Relaxed structures from a DFT study of an adlayer of SiCl on Rh(111)

They can include metastable forms and reference structures, such as a clean host or a free molecule. Learned potentials proposed many of the starting structures, and made any amorphous part.

A slab (Cl8Rh64Si8), relaxed in rev-vdW-DF2 with the first 32 atoms held:
80
Lattice="10.7803 0 0 -5.3901 9.336 0 0 0 25" pbc="T T F"
Rh 0 1.556 6
Rh 2.695 1.556 6
Rh 5.39 1.556 6
Rh 8.085 1.556 6
Rh -1.347 3.89 6
Rh 1.347 3.89 6
Rh 4.043 3.89 6
Rh 6.738 3.89 6
Rh -2.695 6.224 6
Rh 0 6.224 6
Rh 2.695 6.224 6
Rh 5.39 6.224 6
Rh -4.043 8.558 6
Rh -1.348 8.558 6
Rh 1.348 8.558 6
Rh 4.043 8.558 6
Rh 1.347 0.778 8.2
Rh 4.043 0.778 8.2
Rh 6.738 0.778 8.2
Rh 9.433 0.778 8.2
Rh 0 3.112 8.2
Rh 2.695 3.112 8.2
Rh 5.39 3.112 8.2
Rh 8.085 3.112 8.2
Rh -1.347 5.446 8.2
Rh 1.347 5.446 8.2
Rh 4.043 5.446 8.2
Rh 6.738 5.446 8.2
Rh -2.695 7.78 8.2
Rh 0 7.78 8.2
Rh 2.695 7.78 8.2
Rh 5.39 7.78 8.2
Rh 6.734 2.337 10.346
Rh -0.004 0.007 10.399
Rh 5.388 0.008 10.371
Rh 1.325 2.329 10.411
Rh 4.024 2.335 10.376
Rh 9.433 2.329 10.375
Rh -2.689 4.657 10.375
Rh 0 4.673 10.367
Rh 2.691 4.657 10.385
Rh 5.39 4.672 10.379
Rh -4.043 7.005 10.384
Rh -1.355 7.008 10.375
Rh 1.353 7.005 10.372
Rh 4.039 7.003 10.382
Rh -2.699 9.331 10.39
Rh 2.704 9.325 10.387
Rh 8.019 1.554 12.517
Rh 2.692 1.557 12.58
Rh 5.394 1.606 12.563
Rh 6.771 3.871 12.589
Rh -2.707 6.207 12.571
Rh 2.698 6.22 12.563
Rh 5.393 6.244 12.604
Rh 0.002 6.278 12.564
Rh -1.37 3.948 12.662
Rh 1.366 3.912 12.695
Rh 4.048 3.894 12.725
Rh 4.046 8.55 12.733
Rh -4.014 8.557 12.709
Rh -1.342 8.583 12.7
Rh 1.36 8.566 12.719
Rh -0.023 1.592 12.808
Si 5.414 0.186 14.317
Si 9.045 2.417 14.301
Si 2.678 2.985 14.34
Si 5.534 4.725 14.295
Si 0.012 4.862 14.302
Si -2.631 7.621 14.331
Si 2.687 7.614 14.344
Si -5.324 9.301 14.403
Cl 8.558 2.422 16.295
Cl 5.635 4.802 16.344
Cl 0.035 5.034 16.344
Cl 5.445 0.432 16.351
Cl 2.662 2.774 16.376
Cl -2.53 7.377 16.359
Cl 2.691 7.366 16.377
Cl -5.239 9.311 16.45

A slab (Cl8Rh64Si8), relaxed in rev-vdW-DF2 with the first 32 atoms held:
80
Lattice="10.7803 0 0 -5.3901 9.336 0 0 0 25" pbc="T T F"
Rh 0 1.556 6
Rh 2.695 1.556 6
Rh 5.39 1.556 6
Rh 8.085 1.556 6
Rh -1.347 3.89 6
Rh 1.347 3.89 6
Rh 4.043 3.89 6
Rh 6.738 3.89 6
Rh -2.695 6.224 6
Rh 0 6.224 6
Rh 2.695 6.224 6
Rh 5.39 6.224 6
Rh -4.043 8.558 6
Rh -1.348 8.558 6
Rh 1.348 8.558 6
Rh 4.043 8.558 6
Rh 1.347 0.778 8.2
Rh 4.043 0.778 8.2
Rh 6.738 0.778 8.2
Rh 9.433 0.778 8.2
Rh 0 3.112 8.2
Rh 2.695 3.112 8.2
Rh 5.39 3.112 8.2
Rh 8.085 3.112 8.2
Rh -1.347 5.446 8.2
Rh 1.347 5.446 8.2
Rh 4.043 5.446 8.2
Rh 6.738 5.446 8.2
Rh -2.695 7.78 8.2
Rh 0 7.78 8.2
Rh 2.695 7.78 8.2
Rh 5.39 7.78 8.2
Rh 1.346 2.34 10.34
Rh 0.001 0.004 10.367
Rh 5.392 0.004 10.389
Rh 4.044 2.331 10.38
Rh 6.717 2.332 10.409
Rh 9.415 2.341 10.372
Rh 0.002 4.674 10.373
Rh 2.716 4.66 10.38
Rh 5.388 4.67 10.395
Rh 8.081 4.662 10.385
Rh -1.365 7.004 10.381
Rh 1.343 7.005 10.357
Rh 4.041 7.003 10.379
Rh 6.718 7 10.405
Rh -2.688 9.33 10.387
Rh 2.704 9.331 10.37
Rh 2.636 1.562 12.519
Rh 2.622 6.203 12.538
Rh 8.079 1.54 12.569
Rh 0.009 1.628 12.552
Rh 1.381 3.872 12.582
Rh -2.696 6.221 12.569
Rh 0.005 6.268 12.596
Rh 1.396 8.539 12.564
Rh -1.329 3.912 12.718
Rh 4.021 3.927 12.72
Rh 6.78 3.898 12.692
Rh -1.336 8.55 12.748
Rh -4.018 8.58 12.71
Rh 4.031 8.632 12.673
Rh 5.391 1.566 12.821
Rh 5.371 6.277 12.768
Si 0.044 0.231 14.303
Si 3.722 2.316 14.321
Si 8.134 2.954 14.33
Si 0.173 4.756 14.287
Si 3.686 7.086 14.296
Si -2.708 7.62 14.346
Si 5.487 4.693 14.381
Si 0.21 9.194 14.354
Cl 0.118 0.456 16.338
Cl 3.275 2.203 16.321
Cl 0.319 4.839 16.332
Cl 3.294 7.107 16.308
Cl 8.211 2.674 16.354
Cl 5.61 4.718 16.428
Cl -2.699 7.376 16.379
Cl 0.421 9.082 16.389

A slab (Cl8Rh64Si8), relaxed in rev-vdW-DF2 with the first 32 atoms held:
80
Lattice="10.7803 0 0 -5.3901 9.336 0 0 0 25" pbc="T T F"
Rh 0 1.556 6
Rh 2.695 1.556 6
Rh 5.39 1.556 6
Rh 8.085 1.556 6
Rh -1.347 3.89 6
Rh 1.347 3.89 6
Rh 4.043 3.89 6
Rh 6.738 3.89 6
Rh -2.695 6.224 6
Rh 0 6.224 6
Rh 2.695 6.224 6
Rh 5.39 6.224 6
Rh -4.043 8.558 6
Rh -1.348 8.558 6
Rh 1.348 8.558 6
Rh 4.043 8.558 6
Rh 1.347 0.778 8.2
Rh 4.043 0.778 8.2
Rh 6.738 0.778 8.2
Rh 9.433 0.778 8.2
Rh 0 3.112 8.2
Rh 2.695 3.112 8.2
Rh 5.39 3.112 8.2
Rh 8.085 3.112 8.2
Rh -1.347 5.446 8.2
Rh 1.347 5.446 8.2
Rh 4.043 5.446 8.2
Rh 6.738 5.446 8.2
Rh -2.695 7.78 8.2
Rh 0 7.78 8.2
Rh 2.695 7.78 8.2
Rh 5.39 7.78 8.2
Rh 5.404 0.008 10.35
Rh -0.005 0.009 10.398
Rh 8.097 0.006 10.408
Rh 1.319 2.328 10.41
Rh 4.011 2.349 10.354
Rh 6.737 2.334 10.367
Rh 9.431 2.33 10.402
Rh -2.684 4.656 10.385
Rh -0.002 4.669 10.371
Rh 2.689 4.653 10.383
Rh 5.393 4.668 10.376
Rh -4.043 7.003 10.389
Rh -1.361 7 10.359
Rh 1.354 7 10.364
Rh 4.037 7.005 10.377
Rh -2.701 9.328 10.365
Rh 5.337 1.574 12.518
Rh 2.688 6.213 12.549
Rh 2.706 1.54 12.569
Rh 6.763 3.891 12.587
Rh -2.707 6.207 12.606
Rh 5.389 6.247 12.586
Rh -0.013 6.302 12.559
Rh -1.317 8.606 12.566
Rh 8.003 1.557 12.699
Rh -1.367 3.944 12.682
Rh 1.371 3.903 12.699
Rh 4.054 3.893 12.733
Rh -3.986 8.545 12.703
Rh 1.331 8.54 12.716
Rh 4.055 8.53 12.725
Rh -0.004 1.572 12.804
Si 6.412 0.815 14.317
Si 2.696 2.962 14.336
Si 5.548 4.763 14.295
Si 0.049 4.899 14.296
Si 2.696 7.58 14.335
Si -2.467 7.714 14.298
Si 9.229 2.436 14.372
Si -5.305 9.247 14.392
Cl 5.984 0.883 16.319
Cl 5.714 4.879 16.341
Cl 0.153 5.155 16.326
Cl -2.209 7.685 16.33
Cl 8.95 2.528 16.404
Cl 2.698 2.723 16.37
Cl 2.734 7.367 16.372
Cl -5.189 9.18 16.435

A slab (Cl9Rh64Si9), relaxed in rev-vdW-DF2 with the first 32 atoms held:
82
Lattice="10.7803 0 0 -5.3901 9.336 0 0 0 25" pbc="T T F"
Rh 0 1.556 6
Rh 2.695 1.556 6
Rh 5.39 1.556 6
Rh 8.085 1.556 6
Rh -1.347 3.89 6
Rh 1.347 3.89 6
Rh 4.043 3.89 6
Rh 6.738 3.89 6
Rh -2.695 6.224 6
Rh 0 6.224 6
Rh 2.695 6.224 6
Rh 5.39 6.224 6
Rh -4.043 8.558 6
Rh -1.348 8.558 6
Rh 1.348 8.558 6
Rh 4.043 8.558 6
Rh 1.347 0.778 8.2
Rh 4.043 0.778 8.2
Rh 6.738 0.778 8.2
Rh 9.433 0.778 8.2
Rh 0 3.112 8.2
Rh 2.695 3.112 8.2
Rh 5.39 3.112 8.2
Rh 8.085 3.112 8.2
Rh -1.347 5.446 8.2
Rh 1.347 5.446 8.2
Rh 4.043 5.446 8.2
Rh 6.738 5.446 8.2
Rh -2.695 7.78 8.2
Rh 0 7.78 8.2
Rh 2.695 7.78 8.2
Rh 5.39 7.78 8.2
Rh 1.352 2.359 10.309
Rh 6.733 6.989 10.349
Rh -2.672 9.328 10.303
Rh 5.377 9.329 10.293
Rh 5.394 0.01 10.393
Rh 8.08 0.013 10.392
Rh 4.059 2.345 10.371
Rh 6.73 2.344 10.418
Rh 9.417 2.34 10.354
Rh -0.007 4.674 10.409
Rh 2.7 4.671 10.402
Rh 5.392 4.66 10.417
Rh 8.062 4.659 10.421
Rh -1.349 6.994 10.406
Rh 1.341 7 10.428
Rh 4.046 6.992 10.394
Rh 0.069 1.518 12.455
Rh 2.627 1.516 12.468
Rh -4.041 8.642 12.453
Rh 4.101 8.592 12.532
Rh 1.344 3.834 12.583
Rh -1.399 8.582 12.562
Rh 8.138 1.518 12.729
Rh -1.325 3.858 12.677
Rh -2.718 6.268 12.685
Rh 5.383 6.289 12.712
Rh 1.368 8.568 12.726
Rh 5.349 1.506 12.771
Rh 3.987 3.878 12.75
Rh 6.747 3.897 12.831
Rh 2.715 6.23 12.754
Rh -0.029 6.212 13.017
Si -1.005 2.179 14.277
Si 3.699 2.151 14.305
Si -4.028 7.382 14.276
Si 2.939 7.931 14.324
Si 6.778 2.189 14.41
Si 5.27 4.788 14.402
Si 1.556 5.149 14.396
Si -1.683 5.258 14.416
Si -0.153 8.143 14.377
Cl -3.966 7.934 16.249
Cl 3.298 1.924 16.301
Cl -0.504 1.959 16.252
Cl 3.191 8.089 16.349
Cl 5.125 4.945 16.446
Cl 1.578 4.98 16.437
Cl -1.952 5.11 16.441
Cl -0.301 8.253 16.418
Cl 6.84 1.993 16.454

A slab (Cl9Rh64Si9), relaxed in rev-vdW-DF2 with the first 32 atoms held:
82
Lattice="10.7803 0 0 -5.3901 9.336 0 0 0 25" pbc="T T F"
Rh 0 1.556 6
Rh 2.695 1.556 6
Rh 5.39 1.556 6
Rh 8.085 1.556 6
Rh -1.347 3.89 6
Rh 1.347 3.89 6
Rh 4.043 3.89 6
Rh 6.738 3.89 6
Rh -2.695 6.224 6
Rh 0 6.224 6
Rh 2.695 6.224 6
Rh 5.39 6.224 6
Rh -4.043 8.558 6
Rh -1.348 8.558 6
Rh 1.348 8.558 6
Rh 4.043 8.558 6
Rh 1.347 0.778 8.2
Rh 4.043 0.778 8.2
Rh 6.738 0.778 8.2
Rh 9.433 0.778 8.2
Rh 0 3.112 8.2
Rh 2.695 3.112 8.2
Rh 5.39 3.112 8.2
Rh 8.085 3.112 8.2
Rh -1.347 5.446 8.2
Rh 1.347 5.446 8.2
Rh 4.043 5.446 8.2
Rh 6.738 5.446 8.2
Rh -2.695 7.78 8.2
Rh 0 7.78 8.2
Rh 2.695 7.78 8.2
Rh 5.39 7.78 8.2
Rh 1.352 2.359 10.309
Rh 6.734 6.988 10.35
Rh -2.671 9.328 10.304
Rh 5.377 9.328 10.293
Rh 5.394 0.009 10.394
Rh 8.081 0.012 10.392
Rh 4.059 2.346 10.37
Rh 6.73 2.343 10.419
Rh 9.417 2.34 10.354
Rh -0.007 4.673 10.41
Rh 2.701 4.671 10.402
Rh 5.392 4.66 10.416
Rh 8.063 4.659 10.422
Rh -1.349 6.994 10.406
Rh 1.342 7 10.429
Rh 4.046 6.992 10.395
Rh 0.07 1.517 12.455
Rh 2.628 1.515 12.468
Rh -4.04 8.641 12.454
Rh 4.101 8.59 12.533
Rh 1.344 3.833 12.582
Rh -1.398 8.581 12.565
Rh 8.139 1.517 12.728
Rh -1.324 3.856 12.679
Rh -2.716 6.266 12.687
Rh 5.386 6.288 12.714
Rh 1.367 8.569 12.73
Rh 5.349 1.507 12.769
Rh 3.987 3.879 12.753
Rh 6.748 3.896 12.833
Rh 2.717 6.232 12.754
Rh -0.026 6.21 13.017
Si -1.005 2.175 14.278
Si 3.7 2.15 14.306
Si -4.023 7.381 14.277
Si 2.938 7.935 14.326
Si 6.778 2.186 14.411
Si 5.272 4.787 14.405
Si 1.562 5.146 14.396
Si -1.678 5.258 14.418
Si -0.153 8.137 14.38
Cl 3.298 1.918 16.302
Cl -0.505 1.955 16.254
Cl -3.962 7.933 16.25
Cl 5.13 4.944 16.449
Cl 1.585 4.975 16.438
Cl -1.949 5.109 16.443
Cl 3.194 8.088 16.352
Cl -0.3 8.247 16.421
Cl 6.84 1.99 16.454

A slab (Cl9Rh64Si9), relaxed in rev-vdW-DF2 with the first 32 atoms held:
82
Lattice="10.7803 0 0 -5.3901 9.336 0 0 0 25" pbc="T T F"
Rh 0 1.556 6
Rh 2.695 1.556 6
Rh 5.39 1.556 6
Rh 8.085 1.556 6
Rh -1.347 3.89 6
Rh 1.347 3.89 6
Rh 4.043 3.89 6
Rh 6.738 3.89 6
Rh -2.695 6.224 6
Rh 0 6.224 6
Rh 2.695 6.224 6
Rh 5.39 6.224 6
Rh -4.043 8.558 6
Rh -1.348 8.558 6
Rh 1.348 8.558 6
Rh 4.043 8.558 6
Rh 1.347 0.778 8.2
Rh 4.043 0.778 8.2
Rh 6.738 0.778 8.2
Rh 9.433 0.778 8.2
Rh 0 3.112 8.2
Rh 2.695 3.112 8.2
Rh 5.39 3.112 8.2
Rh 8.085 3.112 8.2
Rh -1.347 5.446 8.2
Rh 1.347 5.446 8.2
Rh 4.043 5.446 8.2
Rh 6.738 5.446 8.2
Rh -2.695 7.78 8.2
Rh 0 7.78 8.2
Rh 2.695 7.78 8.2
Rh 5.39 7.78 8.2
Rh 9.414 2.321 10.326
Rh 1.364 2.354 10.28
Rh -2.678 9.332 10.35
Rh 5.381 9.321 10.331
Rh 6.732 2.342 10.391
Rh 4.06 2.357 10.38
Rh -0.017 4.691 10.353
Rh 2.704 4.675 10.362
Rh 5.39 4.669 10.421
Rh 8.058 4.663 10.398
Rh -1.356 7.009 10.415
Rh 1.341 6.996 10.424
Rh 4.054 6.991 10.422
Rh 6.731 6.998 10.367
Rh 0.01 9.333 10.421
Rh 2.688 9.327 10.409
Rh 0.061 1.585 12.446
Rh 2.635 1.575 12.476
Rh -1.318 3.832 12.518
Rh 1.284 3.836 12.473
Rh -4.038 8.638 12.524
Rh 5.373 1.54 12.679
Rh 8.152 1.537 12.661
Rh -2.69 6.225 12.673
Rh 2.691 6.207 12.685
Rh 5.397 6.254 12.744
Rh 4.102 8.589 12.719
Rh 3.982 3.853 12.793
Rh 6.78 3.86 12.829
Rh 1.366 8.538 12.828
Rh -1.382 8.588 12.804
Rh -0.016 6.153 12.862
Si 3.783 1.045 14.309
Si 9.761 0.996 14.287
Si 2.318 4.579 14.294
Si -1.555 5.113 14.332
Si -3.955 7.283 14.293
Si 6.801 2.099 14.371
Si 5.343 4.695 14.419
Si 2.891 7.695 14.4
Si -0.059 7.775 14.471
Cl -0.514 1.305 16.247
Cl 3.434 1.339 16.305
Cl 1.833 4.454 16.284
Cl -1.766 4.741 16.338
Cl -3.85 7.636 16.311
Cl 6.876 1.743 16.393
Cl 3.192 7.635 16.429
Cl 5.267 4.697 16.474
Cl -0.164 7.772 16.523

A slab (Cl9Rh64Si9), relaxed in rev-vdW-DF2 with the first 32 atoms held:
82
Lattice="10.7803 0 0 -5.3901 9.336 0 0 0 25" pbc="T T F"
Rh 0 1.556 6
Rh 2.695 1.556 6
Rh 5.39 1.556 6
Rh 8.085 1.556 6
Rh -1.347 3.89 6
Rh 1.347 3.89 6
Rh 4.043 3.89 6
Rh 6.738 3.89 6
Rh -2.695 6.224 6
Rh 0 6.224 6
Rh 2.695 6.224 6
Rh 5.39 6.224 6
Rh -4.043 8.558 6
Rh -1.348 8.558 6
Rh 1.348 8.558 6
Rh 4.043 8.558 6
Rh 1.347 0.778 8.2
Rh 4.043 0.778 8.2
Rh 6.738 0.778 8.2
Rh 9.433 0.778 8.2
Rh 0 3.112 8.2
Rh 2.695 3.112 8.2
Rh 5.39 3.112 8.2
Rh 8.085 3.112 8.2
Rh -1.347 5.446 8.2
Rh 1.347 5.446 8.2
Rh 4.043 5.446 8.2
Rh 6.738 5.446 8.2
Rh -2.695 7.78 8.2
Rh 0 7.78 8.2
Rh 2.695 7.78 8.2
Rh 5.39 7.78 8.2
Rh 2.718 0.005 10.283
Rh 1.342 2.353 10.311
Rh 6.729 6.98 10.346
Rh 5.371 9.323 10.332
Rh 5.404 0.013 10.386
Rh 8.083 0.008 10.422
Rh 4.06 2.348 10.356
Rh 9.416 2.338 10.367
Rh 6.739 2.35 10.424
Rh -0.007 4.668 10.399
Rh 2.701 4.674 10.404
Rh 5.397 4.658 10.415
Rh 8.073 4.66 10.402
Rh -1.34 6.992 10.364
Rh 1.348 7.007 10.427
Rh 4.035 6.998 10.417
Rh 2.623 1.505 12.445
Rh 0.075 1.512 12.487
Rh -3.986 8.592 12.456
Rh -1.397 8.577 12.509
Rh 1.348 3.836 12.563
Rh -2.699 6.3 12.568
Rh 5.322 1.517 12.713
Rh 8.116 1.521 12.697
Rh -1.301 3.869 12.702
Rh 3.987 3.871 12.701
Rh 5.409 6.274 12.681
Rh -0.047 6.211 12.827
Rh 2.699 6.207 12.839
Rh 1.324 8.583 12.795
Rh 4.1 8.583 12.767
Rh 6.74 3.913 12.982
Si -1.056 2.172 14.28
Si 3.678 2.164 14.277
Si 5.769 7.933 14.306
Si 6.721 2.041 14.41
Si 5.108 4.852 14.407
Si -2.412 4.973 14.352
Si 1.309 5.168 14.377
Si -0.308 7.934 14.352
Si 2.744 7.887 14.442
Cl 3.196 1.933 16.255
Cl -0.693 1.978 16.288
Cl -4.471 8.123 16.271
Cl 1.253 4.935 16.411
Cl 4.894 4.972 16.442
Cl -2.354 5.102 16.398
Cl -0.613 8.107 16.369
Cl 6.677 1.882 16.454
Cl 2.847 8.026 16.486

A slab (Cl10Rh64Si10), relaxed in rev-vdW-DF2 with the first 32 atoms held:
84
Lattice="10.7803 0 0 -5.3901 9.336 0 0 0 25" pbc="T T F"
Rh 0 1.556 6
Rh 2.695 1.556 6
Rh 5.39 1.556 6
Rh 8.085 1.556 6
Rh -1.347 3.89 6
Rh 1.347 3.89 6
Rh 4.043 3.89 6
Rh 6.738 3.89 6
Rh -2.695 6.224 6
Rh 0 6.224 6
Rh 2.695 6.224 6
Rh 5.39 6.224 6
Rh -4.043 8.558 6
Rh -1.348 8.558 6
Rh 1.348 8.558 6
Rh 4.043 8.558 6
Rh 1.347 0.778 8.2
Rh 4.043 0.778 8.2
Rh 6.738 0.778 8.2
Rh 9.433 0.778 8.2
Rh 0 3.112 8.2
Rh 2.695 3.112 8.2
Rh 5.39 3.112 8.2
Rh 8.085 3.112 8.2
Rh -1.347 5.446 8.2
Rh 1.347 5.446 8.2
Rh 4.043 5.446 8.2
Rh 6.738 5.446 8.2
Rh -2.695 7.78 8.2
Rh 0 7.78 8.2
Rh 2.695 7.78 8.2
Rh 5.39 7.78 8.2
Rh 5.389 4.666 10.334
Rh -4.041 7.014 10.347
Rh 4.041 7.013 10.348
Rh -0.001 0.005 10.366
Rh 2.708 -0.001 10.384
Rh -1.345 2.335 10.389
Rh 1.345 2.337 10.393
Rh 4.043 2.322 10.371
Rh 6.735 2.324 10.369
Rh -2.687 4.662 10.37
Rh 0 4.67 10.41
Rh 2.686 4.661 10.37
Rh -1.347 7.021 10.377
Rh 1.347 7.018 10.378
Rh -0.003 9.326 10.416
Rh 2.679 9.332 10.385
Rh -2.745 6.198 12.503
Rh 2.753 6.198 12.502
Rh 0.005 1.56 12.603
Rh 5.396 1.57 12.568
Rh 4.058 3.887 12.615
Rh 6.734 3.89 12.621
Rh 0.001 6.191 12.618
Rh 5.395 6.232 12.602
Rh -4.062 8.559 12.624
Rh 4.074 8.559 12.63
Rh 2.705 1.573 12.692
Rh 8.087 1.574 12.678
Rh -1.357 3.93 12.849
Rh 1.371 3.934 12.859
Rh -1.373 8.513 12.95
Rh 1.385 8.511 12.944
Si 5.392 4.708 14.287
Si -1.501 6.505 14.313
Si 1.505 6.498 14.311
Si 5.397 7.732 14.313
Si 2.442 0.089 14.397
Si 8.342 0.096 14.394
Si 5.397 0.299 14.421
Si 0.004 2.933 14.411
Si 2.885 3.119 14.395
Si 7.911 3.117 14.389
Cl 5.395 4.801 16.315
Cl 5.392 7.676 16.343
Cl 2.333 0.123 16.432
Cl 8.455 0.126 16.43
Cl 3.021 3.117 16.428
Cl 7.768 3.119 16.423
Cl -1.685 6.316 16.352
Cl 1.69 6.319 16.35
Cl 5.395 0.518 16.46
Cl 0.004 2.733 16.453

A slab (Cl10Rh64Si10), relaxed in rev-vdW-DF2 with the first 32 atoms held:
84
Lattice="10.7803 0 0 -5.3901 9.336 0 0 0 25" pbc="T T F"
Rh 0 1.556 6
Rh 2.695 1.556 6
Rh 5.39 1.556 6
Rh 8.085 1.556 6
Rh -1.347 3.89 6
Rh 1.347 3.89 6
Rh 4.043 3.89 6
Rh 6.738 3.89 6
Rh -2.695 6.224 6
Rh 0 6.224 6
Rh 2.695 6.224 6
Rh 5.39 6.224 6
Rh -4.043 8.558 6
Rh -1.348 8.558 6
Rh 1.348 8.558 6
Rh 4.043 8.558 6
Rh 1.347 0.778 8.2
Rh 4.043 0.778 8.2
Rh 6.738 0.778 8.2
Rh 9.433 0.778 8.2
Rh 0 3.112 8.2
Rh 2.695 3.112 8.2
Rh 5.39 3.112 8.2
Rh 8.085 3.112 8.2
Rh -1.347 5.446 8.2
Rh 1.347 5.446 8.2
Rh 4.043 5.446 8.2
Rh 6.738 5.446 8.2
Rh -2.695 7.78 8.2
Rh 0 7.78 8.2
Rh 2.695 7.78 8.2
Rh 5.39 7.78 8.2
Rh 0.005 0.005 10.336
Rh 2.697 0 10.345
Rh 1.346 2.338 10.347
Rh 6.734 6.988 10.347
Rh 5.391 0.005 10.379
Rh 8.085 0.01 10.377
Rh 4.054 2.343 10.366
Rh 6.731 2.343 10.397
Rh 9.417 2.341 10.351
Rh 0.001 4.675 10.387
Rh 2.698 4.673 10.384
Rh 5.392 4.66 10.395
Rh 8.065 4.658 10.398
Rh -1.345 7 10.385
Rh 1.345 7.004 10.42
Rh 4.046 6.994 10.379
Rh -1.355 8.558 12.55
Rh 4.071 8.568 12.515
Rh 0.017 1.549 12.591
Rh 2.662 1.531 12.588
Rh -1.331 3.891 12.629
Rh 1.349 3.876 12.555
Rh -2.682 6.233 12.636
Rh -4.035 8.57 12.586
Rh 5.366 1.504 12.699
Rh 8.112 1.519 12.675
Rh 3.995 3.887 12.689
Rh 5.382 6.259 12.666
Rh 1.381 8.577 12.741
Rh 6.746 3.892 12.849
Rh 2.737 6.234 12.771
Rh 0.01 6.226 12.977
Si 1.314 0.755 14.289
Si 3.884 2.247 14.327
Si -1.231 2.325 14.305
Si -3.995 7.105 14.305
Si 2.951 7.938 14.34
Si 6.749 2.15 14.394
Si 5.228 4.776 14.39
Si 1.572 5.143 14.393
Si -1.583 5.306 14.396
Si -0.138 8.133 14.382
Cl 1.224 0.707 16.312
Cl -1.109 2.358 16.337
Cl -3.906 7.197 16.336
Cl 6.738 1.871 16.427
Cl 3.724 2.155 16.358
Cl 1.634 4.939 16.433
Cl 4.972 4.913 16.422
Cl -1.636 5.284 16.434
Cl 3.248 8.115 16.364
Cl -0.291 8.293 16.421

A slab (Cl10Rh64Si10), relaxed in rev-vdW-DF2 with the first 32 atoms held:
84
Lattice="10.7803 0 0 -5.3901 9.336 0 0 0 25" pbc="T T F"
Rh 0 1.556 6
Rh 2.695 1.556 6
Rh 5.39 1.556 6
Rh 8.085 1.556 6
Rh -1.347 3.89 6
Rh 1.347 3.89 6
Rh 4.043 3.89 6
Rh 6.738 3.89 6
Rh -2.695 6.224 6
Rh 0 6.224 6
Rh 2.695 6.224 6
Rh 5.39 6.224 6
Rh -4.043 8.558 6
Rh -1.348 8.558 6
Rh 1.348 8.558 6
Rh 4.043 8.558 6
Rh 1.347 0.778 8.2
Rh 4.043 0.778 8.2
Rh 6.738 0.778 8.2
Rh 9.433 0.778 8.2
Rh 0 3.112 8.2
Rh 2.695 3.112 8.2
Rh 5.39 3.112 8.2
Rh 8.085 3.112 8.2
Rh -1.347 5.446 8.2
Rh 1.347 5.446 8.2
Rh 4.043 5.446 8.2
Rh 6.738 5.446 8.2
Rh -2.695 7.78 8.2
Rh 0 7.78 8.2
Rh 2.695 7.78 8.2
Rh 5.39 7.78 8.2
Rh 5.388 4.664 10.337
Rh -4.049 7.014 10.34
Rh 4.041 7.011 10.347
Rh -0.002 0.007 10.364
Rh 2.708 0.002 10.375
Rh -1.347 2.342 10.395
Rh 1.344 2.337 10.392
Rh 4.043 2.322 10.375
Rh 6.736 2.326 10.37
Rh -2.692 4.667 10.382
Rh -0.001 4.668 10.419
Rh 2.684 4.657 10.372
Rh -1.345 7.025 10.377
Rh 1.352 7.016 10.373
Rh 0.003 9.332 10.406
Rh 2.681 9.333 10.383
Rh -2.738 6.233 12.505
Rh 2.751 6.192 12.499
Rh 0.001 1.558 12.589
Rh 5.398 1.564 12.579
Rh 4.051 3.882 12.62
Rh 6.727 3.892 12.63
Rh -0.003 6.206 12.616
Rh 5.396 6.229 12.602
Rh -4.058 8.556 12.617
Rh 4.079 8.553 12.627
Rh 2.701 1.559 12.702
Rh 8.092 1.562 12.671
Rh -1.366 8.511 12.837
Rh 1.374 3.925 12.886
Rh 1.382 8.5 12.926
Rh -1.37 3.936 12.971
Si 5.376 4.708 14.292
Si -1.497 5.962 14.326
Si 1.501 6.495 14.307
Si 5.409 7.733 14.31
Si 2.52 0.005 14.379
Si 8.334 0.069 14.386
Si 5.354 0.232 14.397
Si 0.045 2.858 14.435
Si 7.822 3.03 14.409
Si 2.896 3.088 14.405
Cl 5.376 4.791 16.322
Cl 1.691 6.286 16.344
Cl 5.407 7.663 16.338
Cl 2.384 0.034 16.415
Cl 8.45 0.067 16.42
Cl 5.407 0.425 16.439
Cl 7.71 3.029 16.443
Cl 3.029 3.051 16.441
Cl -1.677 6.159 16.363
Cl -0.01 2.639 16.474
